Relaxed structures: P4/mmm TaRu(101) on P63/mmc Hf(10-11)

4 cells of TaRu(101) on 3 of Hf(10-11), with [010] along [2-1-1-3]; the film is strained by +2.4% and −3.4% in the plane and +0.8% along its normal. The learned potential PET-MAD placed the film on the substrate, for up to three pairs of terminations. DFT then relaxed up to 6 Å on each side of the interface, with the rest of the substrate held and the rest of the film rigid, and the same atoms of each slab alone.

The interface (30 Hf, 24 Ru and 24 Ta atoms), relaxed in r2SCAN+rVV10:
78
Lattice="1.5914 5.7287 0 -9.5482 0 0 0 0 38.4" pbc="T T F"
Hf -6.365 1.159 7.376
Hf -3.182 1.159 7.376
Hf 0.001 1.159 7.376
Hf -6.37 4.307 7.744
Hf -3.187 4.307 7.744
Hf -0.004 4.307 7.744
Hf -7.954 2.428 9.627
Hf -4.772 2.428 9.627
Hf -1.589 2.428 9.627
Hf -7.96 5.523 10.101
Hf -4.777 5.523 10.101
Hf -1.594 5.523 10.101
Hf -6.365 3.735 12.114
Hf -3.183 3.735 12.114
Hf 0 3.735 12.114
Hf -7.957 1.092 12.517
Hf -4.774 1.092 12.517
Hf -1.591 1.092 12.517
Hf -7.95 5.075 14.474
Hf -4.8 5.042 14.585
Hf -1.542 5.058 14.609
Hf -6.336 2.382 14.884
Hf -0.022 2.389 14.902
Hf -3.158 2.42 14.955
Hf -4.796 0.481 16.966
Hf -7.897 0.819 17.043
Hf -7.91 3.893 17.144
Hf -1.609 0.636 17.23
Hf -4.856 3.66 17.318
Hf -1.511 3.608 17.352
Ta -3.825 1.455 19.563
Ta -8.33 2.595 19.622
Ta -7.474 5.481 19.586
Ru -6.484 0.567 19.669
Ru -1.289 2.002 19.743
Ta -3.112 4.306 19.686
Ru -0.505 4.873 19.677
Ru -5.715 3.402 19.782
Ta -1.696 0.569 21.89
Ru -8.666 1.272 21.917
Ta -6.08 2.005 21.899
Ru -3.491 2.729 21.919
Ta -0.923 3.449 21.904
Ru -7.905 4.144 21.898
Ta -5.286 4.883 21.891
Ru -2.688 5.623 21.916
Ru -1.301 2.014 24.049
Ru -6.466 0.581 24.062
Ru -5.679 3.446 24.052
Ru -0.503 4.883 24.054
Ta -3.855 1.272 24.243
Ta -8.238 2.696 24.234
Ta -3.066 4.139 24.236
Ta -7.436 5.556 24.229
Ta -1.215 0.454 26.433
Ru -8.176 1.169 26.433
Ta -5.591 1.886 26.433
Ru -3.004 2.602 26.433
Ta -0.419 3.318 26.433
Ru -7.38 4.034 26.433
Ta -4.795 4.75 26.433
Ru -2.208 5.466 26.433
Ta -2.976 1.079 28.72
Ta -7.352 2.511 28.72
Ta -2.18 3.943 28.72
Ta -6.556 5.375 28.72
Ru -5.528 0.305 28.802
Ru -0.356 1.737 28.802
Ru -4.732 3.17 28.802
Ru 0.44 4.602 28.802
Ru -7.709 1.057 30.795
Ru -2.537 2.489 30.795
Ru -6.914 3.921 30.795
Ru -1.742 5.353 30.795
Ta -0.771 0.349 31.015
Ta -5.147 1.781 31.015
Ta 0.024 3.213 31.015
Ta -4.352 4.645 31.015

The strained slab of P4/mmm TaRu(101) alone (24 Ru and 24 Ta atoms), relaxed in r2SCAN+rVV10:
48
Lattice="1.5914 5.7287 0 -9.5482 0 0 0 0 25.6" pbc="T T F"
Ta -3.785 1.274 7.108
Ta -8.161 2.706 7.108
Ta -2.989 4.138 7.108
Ta -7.365 5.57 7.108
Ru -6.363 0.559 7.307
Ru -1.191 1.992 7.307
Ru -5.567 3.424 7.307
Ru -0.395 4.856 7.307
Ta -1.601 0.562 9.373
Ru -8.565 1.275 9.384
Ta -5.978 1.994 9.373
Ru -3.393 2.707 9.384
Ta -0.805 3.426 9.373
Ru -7.77 4.139 9.384
Ta -5.182 4.859 9.373
Ru -2.598 5.571 9.384
Ru -6.369 0.568 11.548
Ru -1.197 2 11.547
Ru -5.573 3.432 11.547
Ru -0.401 4.864 11.547
Ta -3.762 1.257 11.724
Ta -8.139 2.689 11.725
Ta -2.967 4.121 11.725
Ta -7.343 5.553 11.725
Ta -1.132 0.441 13.92
Ru -8.093 1.157 13.92
Ta -5.508 1.873 13.92
Ru -2.921 2.589 13.92
Ta -0.336 3.305 13.92
Ru -7.298 4.021 13.92
Ta -4.713 4.737 13.92
Ru -2.126 5.453 13.92
Ta -2.893 1.066 16.207
Ta -7.269 2.498 16.207
Ta -2.097 3.93 16.207
Ta -6.474 5.362 16.207
Ru -5.445 0.292 16.29
Ru -0.273 1.724 16.29
Ru -4.649 3.157 16.29
Ru 0.522 4.589 16.29
Ru -7.627 1.044 18.282
Ru -2.455 2.476 18.282
Ru -6.831 3.909 18.282
Ru -1.659 5.341 18.282
Ta -0.689 0.336 18.502
Ta -5.065 1.768 18.502
Ta 0.107 3.2 18.502
Ta -4.269 4.633 18.502
